Relaxed structures from a DFT study of a neutral Pb atom on Si's site in clean Si(001)-2×1

They can include metastable forms and reference structures, such as a clean host or a free molecule. Learned potentials proposed many of the starting structures, and made any amorphous part.

A slab (H32PbSi223), relaxed in r2SCAN+rVV10 with the first 64 atoms held:
256
Lattice="15.3748 0 0 0 15.3748 0 0 0 32.5" pbc="T T F"
H 1.133 1.922 6
H 2.711 1.922 6
H 4.977 1.922 6
H 6.554 1.922 6
H 8.82 1.922 6
H 10.398 1.922 6
H 12.664 1.922 6
H 14.242 1.922 6
H 1.133 5.766 6
H 2.711 5.766 6
H 4.977 5.766 6
H 6.554 5.766 6
H 8.82 5.766 6
H 10.398 5.766 6
H 12.664 5.766 6
H 14.242 5.766 6
H 1.133 9.609 6
H 2.711 9.609 6
H 4.977 9.609 6
H 6.554 9.609 6
H 8.82 9.609 6
H 10.398 9.609 6
H 12.664 9.609 6
H 14.242 9.609 6
H 1.133 13.453 6
H 2.711 13.453 6
H 4.977 13.453 6
H 6.554 13.453 6
H 8.82 13.453 6
H 10.398 13.453 6
H 12.664 13.453 6
H 14.242 13.453 6
Si 0 1.922 6.968
Si 3.844 1.922 6.968
Si 7.687 1.922 6.968
Si 11.531 1.922 6.968
Si 0 5.766 6.968
Si 3.844 5.766 6.968
Si 7.687 5.766 6.968
Si 11.531 5.766 6.968
Si 0 9.609 6.968
Si 3.844 9.609 6.968
Si 7.687 9.609 6.968
Si 11.531 9.609 6.968
Si 0 13.453 6.968
Si 3.844 13.453 6.968
Si 7.687 13.453 6.968
Si 11.531 13.453 6.968
Si 0 0 8.327
Si 3.844 0 8.327
Si 7.687 0 8.327
Si 11.531 0 8.327
Si 0 3.844 8.327
Si 3.844 3.844 8.327
Si 7.687 3.844 8.327
Si 11.531 3.844 8.327
Si 0 7.687 8.327
Si 3.844 7.687 8.327
Si 7.687 7.687 8.327
Si 11.531 7.687 8.327
Si 0 11.531 8.327
Si 3.844 11.531 8.327
Si 7.687 11.531 8.327
Si 11.531 11.531 8.327
Si 1.922 -0.001 9.682
Si 5.766 0 9.688
Si 9.609 0 9.68
Si 13.452 0 9.688
Si 1.922 3.844 9.681
Si 5.766 3.844 9.688
Si 9.609 3.844 9.68
Si 13.453 3.844 9.688
Si 1.922 7.687 9.681
Si 5.766 7.687 9.688
Si 9.609 7.687 9.68
Si 13.453 7.688 9.688
Si 1.923 11.531 9.681
Si 5.766 11.531 9.688
Si 9.609 11.531 9.68
Si 13.453 11.531 9.688
Si 1.923 1.922 11.036
Si 5.767 1.922 11.049
Si 9.609 1.922 11.035
Si 13.452 1.922 11.05
Si 1.922 5.766 11.037
Si 5.766 5.766 11.049
Si 9.609 5.766 11.036
Si 13.452 5.766 11.05
Si 1.923 9.609 11.035
Si 5.767 9.609 11.048
Si 9.609 9.609 11.035
Si 13.452 9.609 11.049
Si 1.922 13.452 11.039
Si 5.766 13.453 11.049
Si 9.608 13.453 11.035
Si 13.451 13.453 11.049
Si 0.008 1.922 12.401
Si 3.837 1.922 12.4
Si 7.696 1.923 12.402
Si 11.522 1.922 12.402
Si 0.007 5.766 12.402
Si 3.837 5.767 12.402
Si 7.696 5.766 12.402
Si 11.522 5.766 12.402
Si 0.009 9.609 12.398
Si 3.838 9.609 12.4
Si 7.696 9.609 12.401
Si 11.522 9.608 12.401
Si 0.005 13.451 12.401
Si 3.839 13.454 12.403
Si 7.696 13.452 12.403
Si 11.521 13.452 12.401
Si 0.016 -0.001 13.758
Si 3.84 0.003 13.762
Si 7.705 0 13.76
Si 11.52 -0.001 13.76
Si 0.007 3.844 13.761
Si 3.829 3.844 13.759
Si 7.696 3.844 13.762
Si 11.512 3.844 13.76
Si 0.015 7.689 13.759
Si 3.837 7.689 13.761
Si 7.705 7.688 13.761
Si 11.52 7.688 13.762
Si 0.005 11.528 13.76
Si 3.832 11.529 13.76
Si 7.697 11.529 13.762
Si 11.511 11.53 13.76
Si 1.928 0.002 15.141
Si 5.776 0.003 15.097
Si 9.613 0 15.148
Si 1.918 3.847 15.142
Si 5.761 3.845 15.095
Si 9.604 3.844 15.148
Si 13.444 3.842 15.093
Si 1.926 7.693 15.142
Si 5.773 7.689 15.095
Si 9.612 7.687 15.149
Si 13.457 7.687 15.092
Si 1.918 11.536 15.138
Si 5.764 11.528 15.097
Si 9.603 11.527 15.149
Si 13.443 11.521 15.093
Si 13.457 15.371 15.089
Si 5.772 1.926 16.447
Si 13.446 1.918 16.439
Si 5.767 5.767 16.442
Si 13.45 5.765 16.439
Si 5.772 9.606 16.45
Si 13.437 9.601 16.45
Si 13.461 13.445 16.432
Si 5.771 13.453 16.442
Si 1.919 1.924 16.509
Si 9.609 1.923 16.52
Si 1.921 5.771 16.51
Si 9.608 5.766 16.52
Si 1.916 9.619 16.508
Si 9.606 9.606 16.524
Si 1.932 13.455 16.51
Si 9.611 13.451 16.515
Si 3.879 1.926 17.829
Si 11.567 1.916 17.844
Si 15.331 1.922 17.828
Si 3.881 5.78 17.833
Si 7.646 5.767 17.843
Si 11.57 5.763 17.839
Si 15.336 5.768 17.83
Si 3.876 9.63 17.827
Si 15.33 9.615 17.829
Si 11.579 13.439 17.823
Si 3.891 13.463 17.84
Si 7.651 13.451 17.841
Si 15.347 13.451 17.825
Si 7.655 1.929 17.851
Si 7.653 9.602 17.857
Si 11.555 9.588 17.861
Si 3.886 0.013 19.198
Si 7.613 -0.001 19.199
Si 11.613 3.846 19.198
Si 15.33 3.843 19.185
Si 3.915 3.852 19.179
Si 7.665 3.855 19.215
Si 3.858 7.714 19.181
Si 7.607 7.674 19.22
Si 11.531 7.659 19.232
Si 15.278 7.693 19.181
Si 3.938 11.543 19.201
Si 7.661 11.531 19.207
Si 11.618 11.527 19.194
Si 15.351 11.535 19.189
Si 11.578 15.352 19.184
Si 15.304 15.372 19.18
Si 1.897 0.008 20.429
Si 1.94 3.843 20.417
Si 1.873 7.706 20.421
Si 1.961 11.537 20.432
Si 9.648 11.498 20.44
Si 9.597 15.319 20.42
Si 9.654 3.825 20.458
Si 9.553 7.585 20.509
Si 13.44 15.365 20.649
Si 5.745 0.023 20.676
Si 5.78 3.846 20.654
Si 13.482 3.851 20.671
Si 5.71 7.732 20.656
Si 13.419 7.684 20.665
Si 5.807 11.548 20.687
Si 13.494 11.539 20.659
Si 9.643 1.867 21.723
Si 1.847 5.773 21.729
Si 1.932 1.93 21.764
Si 1.928 9.617 21.771
Si 9.623 9.561 21.752
Si 9.62 13.414 21.793
Si 1.933 13.461 21.76
Si 9.601 5.665 21.908
Si 13.475 1.908 22.042
Si 5.579 5.79 21.985
Si 13.468 9.615 22.049
Si 5.782 1.951 22.081
Si 13.442 5.775 22.082
Si 5.783 9.631 22.102
Si 5.777 13.482 22.083
Si 13.466 13.456 22.066
Si 7.861 1.893 23.249
Si 0.115 1.816 23.303
Si 11.455 2.003 23.272
Si 3.742 2.056 23.316
Si 3.621 5.671 23.269
Si 0.085 5.878 23.308
Si 0.109 9.511 23.311
Si 3.739 9.737 23.329
Si 7.854 9.652 23.306
Si 11.444 9.703 23.276
Si 11.448 13.337 23.327
Si 3.738 13.372 23.311
Si 0.123 13.565 23.304
Si 11.457 5.646 23.38
Si 7.793 13.678 23.352
Pb 7.483 6.055 23.82
Si 2.854 0.027 24.047
Si 0.979 3.849 24.041
Si 2.815 7.718 24.041
Si 0.997 11.537 24.049
Si 8.729 11.683 24.005
Si 10.558 15.37 24.037
Si 8.812 3.866 24.082
Si 10.588 7.703 24.094
Si 0.632 0.006 24.763
Si 8.341 0.115 24.772
Si 11.035 3.78 24.811
Si 3.199 3.87 24.767
Si 0.601 7.695 24.768
Si 10.937 11.515 24.77
Si 3.217 11.557 24.772
Si 8.496 8.154 25.08

A slab (H32PbSi223), relaxed in r2SCAN+rVV10 with the first 64 atoms held:
256
Lattice="15.3748 0 0 0 15.3748 0 0 0 32.5" pbc="T T F"
H 1.133 1.922 6
H 2.711 1.922 6
H 4.977 1.922 6
H 6.554 1.922 6
H 8.82 1.922 6
H 10.398 1.922 6
H 12.664 1.922 6
H 14.242 1.922 6
H 1.133 5.766 6
H 2.711 5.766 6
H 4.977 5.766 6
H 6.554 5.766 6
H 8.82 5.766 6
H 10.398 5.766 6
H 12.664 5.766 6
H 14.242 5.766 6
H 1.133 9.609 6
H 2.711 9.609 6
H 4.977 9.609 6
H 6.554 9.609 6
H 8.82 9.609 6
H 10.398 9.609 6
H 12.664 9.609 6
H 14.242 9.609 6
H 1.133 13.453 6
H 2.711 13.453 6
H 4.977 13.453 6
H 6.554 13.453 6
H 8.82 13.453 6
H 10.398 13.453 6
H 12.664 13.453 6
H 14.242 13.453 6
Si 0 1.922 6.968
Si 3.844 1.922 6.968
Si 7.687 1.922 6.968
Si 11.531 1.922 6.968
Si 0 5.766 6.968
Si 3.844 5.766 6.968
Si 7.687 5.766 6.968
Si 11.531 5.766 6.968
Si 0 9.609 6.968
Si 3.844 9.609 6.968
Si 7.687 9.609 6.968
Si 11.531 9.609 6.968
Si 0 13.453 6.968
Si 3.844 13.453 6.968
Si 7.687 13.453 6.968
Si 11.531 13.453 6.968
Si 0 0 8.327
Si 3.844 0 8.327
Si 7.687 0 8.327
Si 11.531 0 8.327
Si 0 3.844 8.327
Si 3.844 3.844 8.327
Si 7.687 3.844 8.327
Si 11.531 3.844 8.327
Si 0 7.687 8.327
Si 3.844 7.687 8.327
Si 7.687 7.687 8.327
Si 11.531 7.687 8.327
Si 0 11.531 8.327
Si 3.844 11.531 8.327
Si 7.687 11.531 8.327
Si 11.531 11.531 8.327
Si 1.922 0 9.681
Si 5.766 0 9.688
Si 9.61 0 9.681
Si 13.453 0.002 9.687
Si 1.922 3.844 9.681
Si 5.765 3.844 9.688
Si 9.609 3.844 9.681
Si 13.453 3.844 9.688
Si 1.922 7.687 9.681
Si 5.766 7.687 9.688
Si 9.609 7.687 9.681
Si 13.453 7.687 9.688
Si 1.922 11.531 9.681
Si 5.765 11.531 9.688
Si 9.609 11.531 9.681
Si 13.453 11.529 9.687
Si 1.922 1.922 11.037
Si 5.766 1.922 11.049
Si 9.609 1.922 11.037
Si 1.922 5.766 11.037
Si 5.766 5.766 11.05
Si 9.609 5.766 11.037
Si 13.453 5.766 11.05
Si 1.922 9.609 11.037
Si 5.766 9.609 11.049
Si 9.609 9.609 11.037
Si 1.922 13.453 11.036
Si 5.766 13.453 11.048
Si 9.609 13.453 11.037
Si 13.453 13.453 11.043
Si 13.453 1.923 11.05
Si 13.453 9.608 11.05
Si 0.008 1.922 12.402
Si 3.837 1.923 12.402
Si 7.695 1.922 12.402
Si 11.523 1.923 12.403
Si 0.008 5.765 12.402
Si 3.836 5.766 12.402
Si 7.695 5.765 12.402
Si 11.523 5.766 12.402
Si 0.008 9.608 12.403
Si 3.836 9.609 12.401
Si 7.694 9.608 12.402
Si 11.523 9.609 12.402
Si 0.004 13.453 12.397
Si 3.837 13.453 12.401
Si 7.694 13.453 12.401
Si 11.527 13.453 12.397
Si 3.829 0 13.759
Si 7.694 0 13.76
Si 0.017 3.844 13.762
Si 3.836 3.844 13.762
Si 7.703 3.843 13.761
Si 11.523 3.845 13.763
Si 0.009 7.686 13.763
Si 3.828 7.688 13.761
Si 7.695 7.687 13.762
Si 11.514 7.687 13.762
Si 0.013 11.533 13.757
Si 3.837 11.532 13.76
Si 7.702 11.531 13.759
Si 11.526 11.534 13.757
Si 0.005 15.372 13.757
Si 11.518 15.373 13.757
Si 5.761 0 15.096
Si 13.448 0.003 15.096
Si 1.927 3.844 15.147
Si 5.771 3.843 15.096
Si 9.612 3.844 15.147
Si 13.459 3.845 15.096
Si 1.919 7.687 15.147
Si 5.76 7.688 15.096
Si 9.604 7.687 15.147
Si 13.447 7.686 15.096
Si 1.924 11.536 15.138
Si 5.77 11.531 15.097
Si 9.616 11.537 15.137
Si 13.458 11.528 15.096
Si 1.915 15.369 15.137
Si 9.607 15.37 15.138
Si 5.766 1.922 16.446
Si 13.453 1.926 16.449
Si 5.766 5.766 16.444
Si 13.453 5.766 16.446
Si 5.765 9.609 16.446
Si 13.453 9.605 16.448
Si 5.766 13.453 16.446
Si 13.453 13.453 16.439
Si 1.914 1.913 16.503
Si 9.616 1.914 16.505
Si 1.927 5.765 16.521
Si 9.605 5.766 16.521
Si 1.915 9.617 16.505
Si 9.617 9.618 16.503
Si 1.928 13.452 16.514
Si 9.603 13.453 16.514
Si 3.867 1.908 17.825
Si 7.663 1.912 17.828
Si 11.565 1.925 17.842
Si 15.34 1.925 17.841
Si 3.888 5.764 17.847
Si 7.643 5.767 17.847
Si 11.566 5.764 17.84
Si 15.34 5.767 17.84
Si 3.868 9.619 17.828
Si 7.664 9.623 17.825
Si 11.566 9.606 17.841
Si 15.34 9.606 17.842
Si 3.886 13.452 17.847
Si 7.645 13.454 17.847
Si 11.564 13.454 17.829
Si 15.341 13.452 17.829
Si 3.929 0 19.206
Si 7.65 0.003 19.208
Si 3.856 3.822 19.183
Si 7.622 3.828 19.186
Si 11.555 3.848 19.206
Si 15.299 3.849 19.203
Si 3.91 7.703 19.186
Si 7.675 7.709 19.183
Si 11.607 7.681 19.203
Si 15.351 7.683 19.207
Si 3.881 11.528 19.208
Si 7.602 11.531 19.206
Si 11.56 11.535 19.188
Si 15.299 11.534 19.19
Si 11.607 15.372 19.19
Si 15.346 15.37 19.189
Si 9.638 0.004 20.44
Si 1.893 11.528 20.439
Si 9.581 11.535 20.437
Si 1.951 15.371 20.437
Si 1.892 3.85 20.459
Si 9.575 3.858 20.463
Si 1.957 7.674 20.464
Si 9.64 7.682 20.46
Si 5.733 3.701 20.596
Si 5.799 7.829 20.597
Si 13.423 11.541 20.65
Si 13.483 15.364 20.65
Si 13.422 3.845 20.667
Si 13.484 7.686 20.668
Si 5.736 11.543 20.697
Si 5.795 15.362 20.697
Si 1.909 1.916 21.77
Si 9.611 1.925 21.776
Si 1.888 5.76 21.824
Si 9.643 5.772 21.825
Si 1.921 9.608 21.776
Si 9.623 9.616 21.77
Si 1.921 13.451 21.773
Si 9.609 13.455 21.772
Si 13.451 1.905 22.042
Si 13.456 9.625 22.042
Si 5.764 1.894 22.109
Si 13.453 5.765 22.077
Si 5.768 9.637 22.109
Si 5.765 13.453 22.093
Si 13.453 13.453 22.065
Pb 5.766 5.765 22.215
Si 11.438 1.814 23.29
Si 3.698 1.852 23.329
Si 0.083 2.004 23.298
Si 7.82 2.023 23.343
Si 0.066 5.642 23.343
Si 11.466 5.888 23.343
Si 3.712 9.508 23.344
Si 11.449 9.527 23.299
Si 0.093 9.717 23.291
Si 7.833 9.678 23.329
Si 0.103 13.334 23.311
Si 7.802 13.33 23.326
Si 3.729 13.575 23.326
Si 11.426 13.57 23.31
Si 8.007 5.617 23.543
Si 3.525 5.912 23.541
Si 8.698 15.357 24.05
Si 10.617 3.837 24.095
Si 0.913 7.693 24.094
Si 2.831 11.548 24.051
Si 10.552 11.543 24.052
Si 0.978 15.362 24.051
Si 2.725 3.831 24.156
Si 8.807 7.698 24.156
Si 3.196 0.018 24.774
Si 10.92 0.01 24.765
Si 0.493 3.797 24.799
Si 11.039 7.733 24.798
Si 0.608 11.52 24.768
Si 8.334 11.512 24.774
Si 8.438 3.746 24.908
Si 3.093 7.784 24.905

A slab (H32PbSi223), relaxed in r2SCAN+rVV10 with the first 64 atoms held:
256
Lattice="15.3748 0 0 0 15.3748 0 0 0 32.5" pbc="T T F"
H 1.133 1.922 6
H 2.711 1.922 6
H 4.977 1.922 6
H 6.554 1.922 6
H 8.82 1.922 6
H 10.398 1.922 6
H 12.664 1.922 6
H 14.242 1.922 6
H 1.133 5.766 6
H 2.711 5.766 6
H 4.977 5.766 6
H 6.554 5.766 6
H 8.82 5.766 6
H 10.398 5.766 6
H 12.664 5.766 6
H 14.242 5.766 6
H 1.133 9.609 6
H 2.711 9.609 6
H 4.977 9.609 6
H 6.554 9.609 6
H 8.82 9.609 6
H 10.398 9.609 6
H 12.664 9.609 6
H 14.242 9.609 6
H 1.133 13.453 6
H 2.711 13.453 6
H 4.977 13.453 6
H 6.554 13.453 6
H 8.82 13.453 6
H 10.398 13.453 6
H 12.664 13.453 6
H 14.242 13.453 6
Si 0 1.922 6.968
Si 3.844 1.922 6.968
Si 7.687 1.922 6.968
Si 11.531 1.922 6.968
Si 0 5.766 6.968
Si 3.844 5.766 6.968
Si 7.687 5.766 6.968
Si 11.531 5.766 6.968
Si 0 9.609 6.968
Si 3.844 9.609 6.968
Si 7.687 9.609 6.968
Si 11.531 9.609 6.968
Si 0 13.453 6.968
Si 3.844 13.453 6.968
Si 7.687 13.453 6.968
Si 11.531 13.453 6.968
Si 0 0 8.327
Si 3.844 0 8.327
Si 7.687 0 8.327
Si 11.531 0 8.327
Si 0 3.844 8.327
Si 3.844 3.844 8.327
Si 7.687 3.844 8.327
Si 11.531 3.844 8.327
Si 0 7.687 8.327
Si 3.844 7.687 8.327
Si 7.687 7.687 8.327
Si 11.531 7.687 8.327
Si 0 11.531 8.327
Si 3.844 11.531 8.327
Si 7.687 11.531 8.327
Si 11.531 11.531 8.327
Si 1.922 0 9.681
Si 5.765 0.001 9.688
Si 9.609 0 9.681
Si 13.453 0.002 9.687
Si 1.922 3.844 9.681
Si 5.766 3.844 9.688
Si 9.609 3.844 9.681
Si 13.453 3.844 9.688
Si 1.922 7.687 9.681
Si 5.765 7.687 9.688
Si 9.609 7.687 9.681
Si 13.453 7.687 9.688
Si 1.922 11.531 9.681
Si 5.766 11.531 9.688
Si 9.61 11.531 9.681
Si 13.453 11.529 9.687
Si 1.922 1.922 11.037
Si 5.766 1.922 11.049
Si 9.609 1.922 11.037
Si 1.922 5.765 11.037
Si 5.766 5.766 11.05
Si 9.609 5.766 11.037
Si 13.453 5.766 11.05
Si 1.922 9.609 11.036
Si 5.766 9.609 11.049
Si 9.609 9.609 11.037
Si 1.922 13.453 11.037
Si 5.766 13.453 11.048
Si 9.609 13.453 11.037
Si 13.453 13.453 11.043
Si 13.453 1.923 11.05
Si 13.453 9.608 11.05
Si 0.008 1.923 12.403
Si 3.836 1.922 12.401
Si 7.695 1.922 12.402
Si 11.523 1.923 12.402
Si 0.008 5.765 12.402
Si 3.836 5.766 12.402
Si 7.695 5.765 12.402
Si 11.524 5.766 12.402
Si 0.008 9.608 12.402
Si 3.836 9.609 12.402
Si 7.695 9.609 12.401
Si 11.523 9.608 12.403
Si 0.004 13.453 12.397
Si 3.837 13.453 12.401
Si 7.694 13.453 12.401
Si 11.527 13.453 12.397
Si 3.837 0 13.76
Si 7.702 0 13.759
Si 0.009 3.844 13.763
Si 3.828 3.844 13.761
Si 7.695 3.844 13.762
Si 11.514 3.845 13.762
Si 0.017 7.686 13.762
Si 3.836 7.688 13.762
Si 7.703 7.687 13.761
Si 11.523 7.687 13.763
Si 0.005 11.533 13.757
Si 3.829 11.532 13.759
Si 7.694 11.531 13.76
Si 11.518 11.534 13.757
Si 0.013 15.372 13.757
Si 11.526 15.373 13.757
Si 5.77 0 15.097
Si 13.458 0.003 15.096
Si 1.919 3.845 15.147
Si 5.76 3.843 15.096
Si 9.604 3.844 15.147
Si 13.447 3.845 15.096
Si 1.927 7.687 15.147
Si 5.771 7.688 15.096
Si 9.612 7.686 15.147
Si 13.459 7.686 15.096
Si 1.915 11.537 15.137
Si 5.76 11.531 15.097
Si 9.607 11.536 15.138
Si 13.448 11.528 15.096
Si 1.924 15.37 15.138
Si 9.616 15.369 15.137
Si 5.765 1.922 16.446
Si 13.453 1.926 16.449
Si 5.766 5.766 16.445
Si 13.453 5.766 16.446
Si 5.766 9.609 16.446
Si 13.453 9.605 16.449
Si 5.766 13.453 16.447
Si 13.453 13.453 16.439
Si 1.915 1.914 16.505
Si 9.617 1.912 16.504
Si 1.927 5.766 16.521
Si 9.605 5.765 16.521
Si 1.914 9.619 16.504
Si 9.616 9.617 16.505
Si 1.928 13.453 16.514
Si 9.603 13.452 16.514
Si 3.868 1.912 17.828
Si 7.664 1.909 17.825
Si 11.566 1.924 17.841
Si 15.341 1.926 17.842
Si 3.888 5.767 17.847
Si 7.643 5.764 17.847
Si 11.566 5.766 17.84
Si 15.34 5.765 17.84
Si 3.867 9.623 17.825
Si 7.663 9.62 17.828
Si 11.565 9.605 17.842
Si 15.34 9.607 17.841
Si 3.886 13.454 17.847
Si 7.645 13.452 17.847
Si 11.564 13.451 17.829
Si 15.342 13.455 17.829
Si 3.881 0.002 19.208
Si 7.602 0.001 19.207
Si 3.909 3.827 19.186
Si 7.675 3.822 19.183
Si 11.607 3.849 19.203
Si 15.351 3.849 19.206
Si 3.856 7.709 19.183
Si 7.622 7.704 19.186
Si 11.554 7.682 19.206
Si 15.299 7.682 19.203
Si 3.93 11.531 19.206
Si 7.65 11.529 19.208
Si 11.607 11.533 19.189
Si 15.346 11.536 19.189
Si 11.56 15.369 19.189
Si 15.299 15.372 19.19
Si 1.893 0.006 20.44
Si 1.951 11.538 20.437
Si 9.638 11.525 20.44
Si 9.581 15.368 20.437
Si 9.64 3.847 20.46
Si 1.956 3.86 20.463
Si 1.892 7.684 20.46
Si 9.574 7.671 20.463
Si 5.799 3.702 20.597
Si 5.732 7.829 20.597
Si 13.483 11.542 20.65
Si 13.423 15.363 20.65
Si 13.484 3.845 20.667
Si 13.422 7.685 20.667
Si 5.795 11.544 20.697
Si 5.736 15.362 20.697
Si 1.92 1.927 21.776
Si 9.623 1.913 21.77
Si 1.889 5.774 21.825
Si 9.642 5.757 21.826
Si 1.909 9.619 21.77
Si 9.611 9.604 21.776
Si 9.61 13.448 21.773
Si 1.922 13.458 21.773
Si 13.456 1.905 22.042
Si 13.45 9.625 22.042
Si 5.767 1.894 22.109
Si 13.453 5.765 22.076
Si 5.764 9.637 22.109
Si 5.765 13.453 22.093
Si 13.453 13.452 22.064
Pb 5.766 5.766 22.215
Si 0.092 1.812 23.291
Si 7.834 1.853 23.327
Si 3.711 2.024 23.343
Si 11.449 2.005 23.298
Si 11.466 5.644 23.343
Si 0.065 5.886 23.342
Si 0.082 9.525 23.298
Si 7.821 9.507 23.343
Si 3.698 9.678 23.329
Si 11.438 9.719 23.291
Si 3.729 13.331 23.328
Si 11.427 13.335 23.311
Si 0.104 13.569 23.31
Si 7.802 13.575 23.327
Si 3.525 5.618 23.544
Si 8.006 5.915 23.545
Si 2.831 15.357 24.05
Si 0.913 3.835 24.095
Si 10.617 7.695 24.094
Si 0.978 11.541 24.053
Si 8.699 11.549 24.05
Si 10.554 15.364 24.052
Si 8.806 3.833 24.155
Si 2.726 7.699 24.157
Si 0.608 0.009 24.765
Si 8.336 0.02 24.772
Si 11.038 3.798 24.797
Si 0.493 7.732 24.797
Si 3.196 11.512 24.775
Si 10.921 11.521 24.766
Si 3.093 3.746 24.907
Si 8.438 7.786 24.909
